Relaxed surfaces of CsBa2Ta3O10 (P4/mmm)

Miller indices refer to the conventional cell with roughly a = 4.0 Å, c = 15.7 Å. A slab's termination, or an adsorbate's site, needn't be the most stable one. Unless it was free, the lattice is the bulk crystal's, which may come from another functional.

A (101) slab (12 Ba, 6 Cs, 60 O and 18 Ta atoms), relaxed in r2SCAN+rVV10 with the first 34 atoms held:
96
Lattice="7.9138 0 0 0 16.193 0 0 0 27.8908" pbc="T T F"
O 0 14.743 12.027
O 3.957 14.743 12.027
O 0 8.135 12.402
O 3.957 8.135 12.402
Ba 1.978 0.741 12.579
Ba 5.935 0.741 12.579
Ta 0 9.842 12.832
Ta 3.957 9.842 12.832
O 1.978 10.223 12.928
O 5.935 10.223 12.928
O 0 2.586 13.044
O 3.957 2.586 13.044
O 0 12.351 13.465
O 3.957 12.351 13.465
Cs 1.978 6.163 13.945
Cs 5.935 6.163 13.945
Ta 0 14.259 13.945
O 1.978 14.259 13.945
Ta 3.957 14.259 13.945
O 5.935 14.259 13.945
O 0 16.167 14.426
O 3.957 16.167 14.426
O 0 9.739 14.847
O 3.957 9.739 14.847
O 1.978 2.103 14.963
O 5.935 2.103 14.963
Ta 0 2.483 15.058
Ta 3.957 2.483 15.058
Ba 1.978 11.584 15.312
Ba 5.935 11.584 15.312
O 0 4.191 15.489
O 3.957 4.191 15.489
O 0 13.776 15.864
O 3.957 13.776 15.864
O 0 15.962 8.235
O 0 9.451 8.498
O 3.957 0.046 8.563
O 3.957 9.313 8.587
Ba 1.882 1.721 8.701
Ba 6.032 1.721 8.701
O 1.994 11.362 9.005
O 5.919 11.362 9.005
Ta 3.957 10.979 9.164
Ta 0 11.083 9.169
O 0 3.406 9.274
O 3.957 3.072 9.382
O 3.957 13.219 9.382
O 0 13.282 9.653
Ta 3.957 14.982 9.894
Ta 0 15.257 9.918
Cs 1.95 7.34 10.079
Cs 5.964 7.34 10.079
O 2.037 15.302 10.225
O 5.876 15.302 10.225
O 0 0.921 10.658
O 0 10.734 11.02
O 3.957 10.779 11.026
O 2.005 3.03 11.197
O 5.908 3.03 11.197
Ta 0 3.454 11.158
Ta 3.957 3.544 11.2
O 3.957 5.318 11.366
O 0 5.197 11.544
Ba 1.937 12.716 11.522
Ba 5.977 12.716 11.522
O 3.957 7.128 16.347
Ba 2.02 15.802 16.369
Ba 5.894 15.802 16.369
O 0 7.007 16.525
Ta 0 8.782 16.691
Ta 3.957 8.871 16.733
O 1.952 9.296 16.693
O 5.962 9.296 16.693
O 0 1.547 16.864
O 3.957 1.591 16.871
O 3.957 11.404 17.233
O 1.919 13.216 17.666
O 5.994 13.216 17.666
Cs 2.007 4.986 17.812
Cs 5.907 4.986 17.812
Ta 3.957 13.261 17.973
Ta 0 13.536 17.997
O 3.957 15.237 18.238
O 0 9.253 18.508
O 0 15.3 18.509
O 3.957 8.92 18.617
Ta 3.957 1.242 18.722
Ta 0 1.346 18.727
O 1.963 0.964 18.886
O 5.951 0.964 18.886
Ba 2.075 10.604 19.19
Ba 5.839 10.604 19.19
O 0 3.012 19.304
O 0 12.279 19.328
O 3.957 2.874 19.393
O 3.957 12.556 19.656

A (110) slab (8 Ba, 4 Cs, 40 O and 12 Ta atoms), relaxed in r2SCAN+rVV10:
64
Lattice="5.5959 0 0 0 15.7021 0 0 0 27.5718" pbc="T T F"
O 2.031 4.328 8.295
O 2.031 11.374 8.295
O 4.8 0 8.488
Ba 0.178 2.437 8.96
Ba 0.178 13.265 8.96
O 2.582 1.715 9.149
O 2.582 13.987 9.149
Ta 3.222 0 9.444
Cs 5.528 7.851 9.739
Ta 2.657 4.709 9.943
Ta 2.657 10.993 9.943
O 2.714 6.471 10.112
O 2.714 9.231 10.112
O 4.274 3.949 10.748
O 4.274 11.753 10.748
O 1.287 0 10.888
O 1.324 3.983 11.079
O 1.324 11.719 11.079
O 3.996 0 11.162
Ta 0.06 0 12.291
O 5.443 6.11 12.32
O 5.443 9.592 12.32
O 5.493 1.978 12.42
Ba 2.725 2.056 12.359
Ta 5.434 4.341 12.406
Ta 5.434 11.361 12.406
Ba 2.725 13.646 12.359
O 5.493 13.724 12.42
Cs 2.681 7.851 12.628
O 1.397 0 13.704
O 3.974 4.063 13.697
O 3.974 11.639 13.697
O 4.195 0 13.867
O 1.176 4.063 13.875
O 1.176 11.639 13.875
Cs 5.478 7.851 14.944
O 2.695 1.978 15.152
Ba 5.523 2.056 15.213
Ta 2.636 4.341 15.165
Ta 2.636 11.361 15.165
Ba 5.523 13.646 15.213
O 2.695 13.724 15.152
Ta 2.858 0 15.28
O 2.645 6.11 15.251
O 2.645 9.592 15.251
O 1.198 0 16.41
O 4.122 3.983 16.492
O 4.122 11.719 16.492
O 4.085 0 16.684
O 1.476 3.949 16.824
O 1.476 11.753 16.824
O 5.512 6.471 17.459
O 5.512 9.231 17.459
Ta 5.455 4.709 17.629
Ta 5.455 10.993 17.629
Cs 2.731 7.851 17.833
Ta 0.424 0 18.128
O 5.38 1.715 18.423
O 5.38 13.987 18.423
Ba 2.976 2.437 18.612
Ba 2.976 13.265 18.612
O 2.002 0 19.084
O 4.829 4.328 19.277
O 4.829 11.374 19.277

A (211) slab (12 Ba, 6 Cs, 60 O and 18 Ta atoms), relaxed in r2SCAN+rVV10 with the first 41 atoms held:
96
Lattice="8.8479 0 0 -3.5392 15.8015 0 0 0 27.638" pbc="T T F"
O 7.078 6.871 11.707
Ba 0.885 14.051 11.788
O 2.654 4.731 11.948
Ta 7.078 5.121 11.904
O 5.309 12.16 12.001
O 7.078 2.55 12.194
O 2.654 0.595 12.414
Ta 7.078 0.595 12.414
Cs 0.885 8.495 12.414
O 3.539 14.441 12.635
O 5.309 4.83 12.827
Ta 3.539 11.87 12.924
O -0.885 12.259 12.88
Ba 0.885 2.94 13.04
O 3.539 10.12 13.122
O 5.309 0.694 13.293
O 3.539 7.069 13.465
Ba -2.654 14.249 13.547
O -0.885 4.929 13.706
Ta 3.539 5.319 13.663
O 1.77 12.359 13.76
O 3.539 2.748 13.952
Ta 3.539 0.793 14.173
O 7.963 0.793 14.173
Cs 6.194 8.693 14.173
O 0 14.639 14.393
O 1.77 5.028 14.586
O 4.424 12.458 14.639
Ta 0 12.068 14.683
Ba 6.194 3.138 14.799
O 0 10.318 14.88
O 1.77 0.892 15.052
O 0 7.267 15.224
Ba 2.654 14.447 15.305
Ta 0 5.517 15.421
O 4.424 5.127 15.465
O -1.77 12.557 15.518
O 0 2.946 15.711
Ta 0 0.991 15.931
O 4.424 0.991 15.931
Cs 2.654 8.892 15.931
O 5.737 5.518 7.44
O 2.432 15.239 7.873
O 5.35 2.426 8.299
O 2.624 12.253 8.327
Ta 5.156 4.369 8.63
O 0.865 4.568 8.595
Cs -0.681 7.82 8.703
Ta 5.154 0.596 8.912
O 0.568 0.2 8.961
Ba -0.502 2.646 9.181
O 3.515 4.759 9.344
O 1.694 9.655 9.528
Ba 4.289 13.934 9.49
O 3.503 0.04 9.587
Ta 1.677 11.44 9.629
O 6.266 4.488 10.124
O -0.019 12.196 10.123
Ta 1.665 5.101 10.166
O 1.605 6.867 10.151
Ta 1.632 0.341 10.447
O 1.809 2.217 10.375
O -2.103 10.451 10.411
O 6.169 0.433 10.47
Cs 4.308 8.323 10.653
O -1.972 13.983 10.705
O -0.037 4.598 11.112
O 2.686 12.107 11.107
Ta -1.777 12.038 11.173
O -0.006 0.437 11.54
Ba 4.272 2.717 11.481
O 5.279 14.789 16.027
O 7.083 5.225 16.278
O 0.81 12.675 16.376
Ta 5.423 12.411 16.557
O 6.932 0.862 16.675
Ba 2.509 3.267 16.725
O 5.356 7.579 16.719
O 5.406 10.648 16.791
Ta 5.474 5.824 17.016
O 0.763 5.193 17.139
O 3.55 12.804 17.332
Ba -0.871 14.9 17.34
O 5.302 3.394 17.351
O 0.713 1.089 17.688
Ta 5.361 1.595 17.796
Cs -1.155 9.218 17.83
Ta 1.815 12.42 17.975
O -2.706 13.18 18.104
O 3.713 1.215 18.479
Ba 7.821 3.89 18.573
O 1.447 10.831 18.705
O 5.877 5.622 18.784
Ba 4.366 15.095 18.796
O 1.447 13.956 18.886
O 6.569 1.577 19.208

A (211) slab (12 Ba, 6 Cs, 60 O and 18 Ta atoms), relaxed in r2SCAN+rVV10 with the first 35 atoms held:
96
Lattice="8.8479 0 0 -3.5392 15.8015 0 0 0 26.7588" pbc="T T F"
Ba 4.424 2.741 11.454
O -1.77 9.922 11.535
O 0 0.495 11.707
O 7.078 6.871 11.879
Ba 0.885 14.051 11.96
O 2.654 4.731 12.12
Ta 7.078 5.121 12.076
O 5.309 12.16 12.173
O 7.078 2.55 12.366
O 2.654 0.595 12.586
Ta 7.078 0.595 12.586
Cs 0.885 8.495 12.586
O 3.539 14.441 12.806
O 5.309 4.83 12.999
Ta 3.539 11.87 13.096
O -0.885 12.259 13.052
Ba 0.885 2.94 13.212
O 3.539 10.12 13.293
O 5.309 0.694 13.465
O 3.539 7.069 13.637
Ba -2.654 14.249 13.718
Ta 3.539 5.319 13.834
O -0.885 4.929 13.878
O 1.77 12.359 13.932
O 3.539 2.748 14.124
Ta 3.539 0.793 14.345
O 7.963 0.793 14.345
Cs 6.194 8.693 14.345
O 0 14.639 14.565
O 1.77 5.028 14.758
O 4.424 12.458 14.811
Ta 0 12.068 14.855
Ba 6.194 3.138 14.971
O 0 10.318 15.052
O 1.77 0.892 15.224
O 5.739 5.311 7.448
O 6.874 0.163 8.087
O 2.601 11.841 8.41
Ba -0.968 13.716 8.522
O 5.38 2.395 8.647
O 0.659 4.497 8.714
Ta 5.162 4.287 8.763
Cs -0.676 7.377 8.812
O 0.823 0.012 9.077
Ta 5.377 0.306 9.104
Ba 8.271 2.358 9.107
O 1.446 14.295 9.22
O 3.447 4.589 9.405
O -2.597 12.031 9.574
O 3.468 0.601 9.709
Ba 4.303 13.735 9.69
Ta 1.728 11.273 9.868
O 1.777 9.494 9.957
Ta 1.604 4.864 10.244
O 6.204 4.615 10.304
O 1.618 6.643 10.287
O -0.027 11.96 10.285
Ta 1.733 0.443 10.639
O 1.649 2.414 10.647
Cs 4.288 8.056 10.725
O 6.119 0.466 10.822
O -1.578 14.295 11.032
O -0.082 4.586 11.324
Ta -1.845 11.677 11.271
O 2.709 12.089 11.306
Ba 2.791 14.451 15.286
Ta 0.101 5.518 15.599
O 0.113 7.292 15.567
O 4.298 5.112 15.736
O -1.729 12.601 15.662
O -0.171 2.941 15.92
Cs 2.745 8.964 16.035
Ta 0.098 1.023 16.225
O 4.397 0.95 16.312
O 5.215 14.903 16.367
O 7.096 5.273 16.485
O 5.446 10.375 16.622
Ta 5.406 12.142 16.607
O 0.805 12.688 16.646
Ba 2.625 3.34 16.955
Ta 5.423 5.851 17.104
O 7.06 1.257 17.336
O 0.775 5.063 17.352
O 5.301 7.602 17.434
O 3.55 12.486 17.439
Ba -1.301 14.583 17.536
O 1.043 1.324 17.813
Ta 5.367 0.725 17.893
Cs -1.056 9.459 17.946
O -2.621 12.66 18.181
Ta 1.891 12.787 18.153
Ba 7.866 3.646 18.447
O 1.616 14.711 18.541
O 5.313 4.771 18.555
O 4.71 1.919 19
O 1.348 11.571 19.298

A (310) slab (18 Ba, 9 Cs, 90 O and 27 Ta atoms), relaxed in r2SCAN+rVV10 with the first 54 atoms held:
144
Lattice="12.5128 0 0 0 15.7021 0 0 0 27.6415" pbc="T T F"
O 3.128 0 11.944
O 9.385 0 11.944
O 3.128 4.163 11.944
O 9.385 4.163 11.944
O 3.128 11.539 11.944
O 9.385 11.539 11.944
Ta 1.251 0 12.569
O 1.251 1.968 12.569
Ba 7.508 2.26 12.569
Ta 1.251 4.555 12.569
O 1.251 6.316 12.569
Cs 7.508 7.851 12.569
O 1.251 9.386 12.569
Ta 1.251 11.147 12.569
Ba 7.508 13.442 12.569
O 1.251 13.734 12.569
O 5.631 0 13.195
O 11.887 0 13.195
O 5.631 4.163 13.195
O 11.887 4.163 13.195
O 5.631 11.539 13.195
O 11.887 11.539 13.195
Ta 10.01 0 13.821
O 10.01 1.968 13.821
Ba 3.754 2.26 13.821
Ta 10.01 4.555 13.821
O 10.01 6.316 13.821
Cs 3.754 7.851 13.821
O 10.01 9.386 13.821
Ta 10.01 11.147 13.821
Ba 3.754 13.442 13.821
O 10.01 13.734 13.821
O 1.877 0 14.446
O 8.133 0 14.446
O 1.877 4.163 14.446
O 8.133 4.163 14.446
O 1.877 11.539 14.446
O 8.133 11.539 14.446
Ta 6.256 0 15.072
O 6.256 1.968 15.072
Ba 0 2.26 15.072
Ta 6.256 4.555 15.072
O 6.256 6.316 15.072
Cs 0 7.851 15.072
O 6.256 9.386 15.072
Ta 6.256 11.147 15.072
Ba 0 13.442 15.072
O 6.256 13.734 15.072
O 4.379 0 15.698
O 10.636 0 15.698
O 4.379 4.163 15.698
O 10.636 4.163 15.698
O 4.379 11.539 15.698
O 10.636 11.539 15.698
O 0.584 5.031 7.753
O 1.052 11.529 7.894
O 1.569 0.101 8.081
O 7.927 4.337 8.367
O 12.381 2.181 8.749
Ba 6.313 2.519 8.776
Ba 6.148 13.517 8.848
Ta 12.462 0.003 8.866
Cs 6.373 7.76 8.925
Ta 12.282 4.059 8.967
Ta 12.317 10.966 9.048
O 12.311 13.878 8.97
O 10.407 0.147 9.074
O 12.419 9.195 9.144
O 10.396 11.523 9.139
O 4.32 15.509 9.399
O 4.428 4.008 9.54
O 10.539 4.504 9.456
O 4.462 11.776 9.464
Ba 2.384 13.318 9.453
Ba 2.63 2.165 9.91
Ta 8.604 4.699 10.031
O 8.691 13.741 9.958
Ta 8.827 0.014 10.122
O 8.624 1.908 10.077
Cs 2.42 7.791 10.087
O 8.659 9.46 10.086
O 8.509 6.465 10.215
Ta 8.797 11.207 10.199
O 6.862 15.652 10.3
O 6.938 11.645 10.477
O 0.681 4.179 10.641
O 0.453 0.155 10.689
O 0.563 11.57 10.711
O 6.862 4.121 10.82
O 5.006 9.474 11.119
O 4.962 6.358 11.2
Cs 11.088 7.629 11.223
Ta 4.934 11.25 11.215
Ta 4.943 15.655 11.153
O 5.054 1.878 11.252
Ta 4.967 4.575 11.268
Ba 11.297 13.495 11.311
Ba 11.167 2.275 11.388
O 5.152 13.693 11.355
Ba 8.98 13.473 16.217
O 2.496 2.009 16.289
Ba 8.81 2.133 16.3
O 2.459 13.786 16.336
Ta 2.506 0.05 16.431
Ta 2.551 4.445 16.435
Cs 8.896 7.925 16.388
O 2.501 9.353 16.442
Ta 2.493 11.133 16.376
O 2.478 6.226 16.534
O 0.599 11.563 16.84
O 0.586 0.133 16.902
O 6.938 4.054 16.904
O 6.819 11.578 17.004
O 0.611 3.985 17.079
O 6.928 15.615 17.097
O 11.425 9.195 17.433
Ta 11.234 4.249 17.488
Cs 5.012 7.909 17.563
Ta 11.391 10.967 17.602
Ba 4.725 13.463 17.577
O 11.258 13.847 17.614
O 11.328 2.114 17.707
Ta 11.39 0.023 17.868
Ba 5.056 2.348 17.945
O 11.409 5.929 18.034
O 3.039 11.696 18.102
O 3.128 0.085 18.23
O 3.088 3.921 18.174
O 9.432 11.3 18.172
O 9.449 3.973 18.359
O 9.391 0.169 18.468
Ta 7.662 4.725 18.54
O 7.466 6.503 18.555
Ta 7.68 11.56 18.67
Cs 1.052 7.811 18.75
Ta 7.643 15.332 18.805
Ba 1.382 2.11 18.88
Ba 1.06 13.235 18.974
O 7.36 13.448 19.172
O 12.005 11.328 19.282
O 12.286 0 19.444
O 6.532 3.869 19.637
O 6.978 10.313 19.669
O 6.666 0.711 19.787

A (312) slab (18 Ba, 9 Cs, 90 O and 27 Ta atoms), relaxed in r2SCAN+rVV10 with the first 56 atoms held:
144
Lattice="12.5128 0 0 5.0051 15.9003 0 0 0 28.5326" pbc="T T F"
Ba 8.759 14.456 12.011
Ta 6.256 5.483 12.174
O 1.877 0.886 12.273
O 8.133 0.886 12.273
Ta 15.015 12.19 12.372
Ba 12.513 3.217 12.535
O 6.256 2.928 12.581
O 15.015 10.451 12.65
Ta 6.256 0.985 12.891
O 4.379 5.194 12.854
O 10.636 5.194 12.854
Cs 8.759 8.935 12.891
O 6.882 12.676 12.928
O 13.138 12.676 12.928
O 2.503 7.419 13.133
Ba 5.005 14.653 13.247
O 11.262 14.942 13.201
Ta 2.503 5.68 13.41
O 4.379 1.083 13.509
O 10.636 1.083 13.509
Ta 11.262 12.387 13.608
O 2.503 3.125 13.817
Ba 8.759 3.414 13.771
O 11.262 10.648 13.885
Ta 2.503 1.182 14.127
O 6.882 5.391 14.089
O 13.138 5.391 14.089
Cs 5.005 9.132 14.127
O 9.385 12.873 14.164
O 15.641 12.873 14.164
O 11.262 7.616 14.368
O 7.508 15.139 14.437
Ba 13.764 14.85 14.483
Ta 11.262 5.877 14.646
O 0.626 1.28 14.745
O 6.882 1.28 14.745
Ta 7.508 12.584 14.844
Ba 5.005 3.611 15.007
O 11.262 3.322 15.053
O 7.508 10.845 15.121
O 3.128 5.588 15.325
O 9.385 5.588 15.325
Ta 11.262 1.379 15.363
Cs 13.764 9.329 15.363
O 5.631 13.07 15.4
O 11.887 13.07 15.4
O 7.508 7.813 15.604
Ba 10.01 15.047 15.718
O 16.267 15.336 15.672
Ta 7.508 6.074 15.881
O 3.128 1.477 15.98
O 9.385 1.477 15.98
Ta 16.267 12.781 16.079
Ba 1.251 3.808 16.242
O 7.508 3.519 16.289
O 3.754 11.042 16.357
O 5.471 4.867 7.3
O 6.425 0.412 8.146
Ta 4.575 4.274 8.674
O 2.707 4.738 8.686
O 4.746 2.396 8.863
Ba 11.179 2.609 8.921
O 10.3 10.997 8.875
Ta 4.974 0.35 9.165
Cs 7.887 8.683 9.245
O 9.465 4.394 9.278
O 9.999 14.221 9.334
O 5.559 11.968 9.403
O 2.989 0.392 9.459
Ba 16.369 13.757 9.528
O 9.33 0.645 9.79
O 13.822 7.019 9.781
O 1.169 2.478 9.945
Ba 7.603 2.731 9.939
Ta 13.773 5.271 9.901
Ta 9.816 12.356 9.891
O 11.949 4.837 10.197
O 5.448 4.779 10.275
Ta 1.334 0.607 10.483
O 8.099 12.133 10.479
O 14.476 12.446 10.535
O 9.88 6.999 10.618
Cs 3.754 8.72 10.601
O 6.18 14.624 10.629
O 11.894 0.68 10.72
Ba 12.745 14.29 10.72
O 5.592 0.647 10.903
Ta 9.926 5.245 10.919
Ta 6.16 11.865 11.147
O 10.131 2.772 11.352
O 6.24 10.109 11.447
Ba 3.76 2.931 11.518
O 8.054 4.925 11.535
O 10.743 12.444 11.534
Ta 10.008 0.783 11.566
O 1.959 4.911 11.582
O 6.268 7.189 11.75
Cs 12.455 8.813 11.802
O 4.404 12.485 11.777
O 15.088 14.785 11.898
O 5.578 5.745 16.414
O 11.872 5.773 16.505
O 8.119 13.297 16.591
O 14.479 13.34 16.667
Ta 7.555 1.617 16.781
O 3.725 8.096 16.788
O 12.507 15.503 16.872
Cs 10.188 9.595 16.952
Ba 6.359 15.369 16.963
O 5.624 1.573 17.144
Ta 3.8 6.362 17.214
O 12.007 1.572 17.272
Ta 12.615 13.148 17.441
O 3.785 3.591 17.549
O 7.97 5.931 17.71
O 12.632 11.391 17.678
O 4.523 13.504 17.804
Ba 9.875 4.347 17.857
O 1.955 5.939 17.884
O 12.69 8.277 17.857
O 10.642 13.545 18.024
Ta 3.878 1.776 18.114
Ta 12.609 6.514 18.128
Cs 6.303 9.139 18.136
O 8.881 15.584 18.153
Ta 8.755 13.266 18.364
O 8.1 1.817 18.551
O 1.942 1.597 18.748
O 12.527 3.996 18.658
O 8.754 11.544 18.737
Ba 15.147 15.425 18.666
Ba 6.084 4.394 18.808
Ta 12.667 2.209 18.94
O 4.605 6.388 18.862
Cs 14.892 10.001 19.019
O 13.146 13.897 19.067
O 11.228 6.245 19.261
O 7.096 13.744 19.321
Ta 5.265 13.062 19.514
Ba 11.347 15.777 19.454
O 4.799 2.022 19.659
O 5.023 11.321 19.832
O 11.467 1.501 20.063
O 16.689 14.105 20.477
